Relaxed structures: TiAl(101) on ZrO2(100) (polar orthorhombic hafnia structure)

The metal film is strained to fit the substrate, and the learned potential PET-MAD placed it. DFT then relaxed the substrate's upper half and the film's two nearest planes, with the rest of the film rigid.

The substrate's slab alone (64 O and 32 Zr atoms), relaxed in r2SCAN+rVV10:
96
Lattice="0 5.0843 0 -20.2454 0 0 0 0 29.5695" pbc="T T F"
O -20.215 1.287 5.5
O -15.154 1.287 5.5
O -10.093 1.287 5.5
O -5.031 1.287 5.5
O -17.745 4.002 5.714
O -12.684 4.002 5.714
O -7.622 4.002 5.714
O -2.561 4.002 5.714
Zr -19.031 2.564 6.45
Zr -13.97 2.564 6.45
Zr -8.908 2.564 6.45
Zr -3.847 2.564 6.45
Zr -16.407 0.098 6.616
Zr -11.346 0.098 6.616
Zr -6.284 0.098 6.616
Zr -1.223 0.098 6.616
O -17.492 1.661 7.29
O -12.431 1.661 7.29
O -7.37 1.661 7.29
O -2.308 1.661 7.29
O -20.132 3.856 7.591
O -15.071 3.856 7.591
O -10.01 3.856 7.591
O -4.948 3.856 7.591
O -20.13 1.322 8.09
O -15.068 1.322 8.09
O -10.007 1.322 8.09
O -4.946 1.322 8.09
O -17.451 4.3 8.458
O -12.39 4.3 8.458
O -7.329 4.3 8.458
O -2.267 4.3 8.458
Zr -16.402 2.582 9.055
Zr -11.341 2.582 9.055
Zr -6.279 2.582 9.055
Zr -1.218 2.582 9.055
Zr -19.082 0.035 9.337
Zr -14.02 0.035 9.337
Zr -8.959 0.035 9.337
Zr -3.897 0.035 9.337
O -18.069 1.831 9.902
O -13.007 1.831 9.902
O -7.946 1.831 9.902
O -2.885 1.831 9.902
O -15.377 3.813 10.425
O -10.316 3.813 10.425
O -5.255 3.813 10.425
O -0.193 3.813 10.425
O -15.377 1.271 10.615
O -10.316 1.271 10.615
O -5.255 1.271 10.615
O -0.193 1.271 10.615
O -18.053 4.337 11.105
O -12.991 4.337 11.105
O -7.93 4.337 11.105
O -2.868 4.337 11.105
Zr -19.081 2.571 11.699
Zr -14.019 2.571 11.699
Zr -8.958 2.571 11.699
Zr -3.897 2.571 11.699
Zr -16.405 0.028 11.976
Zr -11.344 0.028 11.976
Zr -6.282 0.028 11.976
Zr -1.221 0.028 11.976
O -17.461 1.733 12.58
O -12.4 1.733 12.58
O -7.338 1.733 12.58
O -2.277 1.733 12.58
O -20.129 3.861 12.944
O -15.068 3.861 12.944
O -10.007 3.861 12.944
O -4.945 3.861 12.944
O -20.137 1.308 13.447
O -15.075 1.308 13.447
O -10.014 1.308 13.447
O -4.953 1.308 13.447
O -17.5 4.185 13.733
O -12.438 4.185 13.733
O -7.377 4.185 13.733
O -2.315 4.185 13.733
Zr -16.409 2.631 14.419
Zr -11.348 2.631 14.419
Zr -6.286 2.631 14.419
Zr -1.225 2.631 14.419
Zr -19.031 0.013 14.579
Zr -13.97 0.013 14.579
Zr -8.909 0.013 14.579
Zr -3.847 0.013 14.579
O -17.743 1.448 15.32
O -12.682 1.448 15.32
O -7.62 1.448 15.32
O -2.559 1.448 15.32
O -20.218 3.823 15.531
O -15.157 3.823 15.531
O -10.095 3.823 15.531
O -5.034 3.823 15.531

The strained film alone (28 Al and 28 Ti atoms), relaxed in r2SCAN+rVV10:
56
Lattice="0 5.0843 0 -20.2454 0 0 0 0 29.5695" pbc="T T F"
Al -17.662 4.848 17.66
Al -14.769 4.848 17.66
Al -11.877 4.848 17.66
Al -8.985 4.848 17.66
Al -6.093 4.848 17.66
Al -3.201 4.848 17.66
Al -0.308 4.848 17.66
Ti -19.108 2.288 17.767
Ti -16.216 2.288 17.767
Ti -13.323 2.288 17.767
Ti -10.431 2.288 17.767
Ti -7.539 2.288 17.767
Ti -4.647 2.288 17.767
Ti -1.755 2.288 17.767
Al -17.661 1.328 19.963
Al -14.769 1.328 19.963
Al -11.877 1.328 19.963
Al -8.985 1.328 19.963
Al -6.092 1.328 19.963
Al -3.2 1.328 19.963
Al -0.308 1.328 19.963
Ti -19.108 3.868 19.979
Ti -16.216 3.868 19.979
Ti -13.323 3.868 19.979
Ti -10.431 3.868 19.979
Ti -7.539 3.868 19.979
Ti -4.647 3.868 19.979
Ti -1.755 3.868 19.979
Ti -19.107 0.394 22.244
Ti -16.215 0.394 22.244
Ti -13.323 0.394 22.244
Ti -10.431 0.394 22.244
Ti -7.538 0.394 22.244
Ti -4.646 0.394 22.244
Ti -1.754 0.394 22.244
Al -17.661 2.936 22.244
Al -14.769 2.936 22.244
Al -11.877 2.936 22.244
Al -8.985 2.936 22.244
Al -6.092 2.936 22.244
Al -3.2 2.936 22.244
Al -0.308 2.936 22.244
Ti -19.107 2.039 24.552
Ti -16.215 2.039 24.552
Ti -13.323 2.039 24.552
Ti -10.431 2.039 24.552
Ti -7.538 2.039 24.552
Ti -4.646 2.039 24.552
Ti -1.754 2.039 24.552
Al -17.661 4.582 24.552
Al -14.769 4.582 24.552
Al -11.877 4.582 24.552
Al -8.985 4.582 24.552
Al -6.092 4.582 24.552
Al -3.2 4.582 24.552
Al -0.308 4.582 24.552
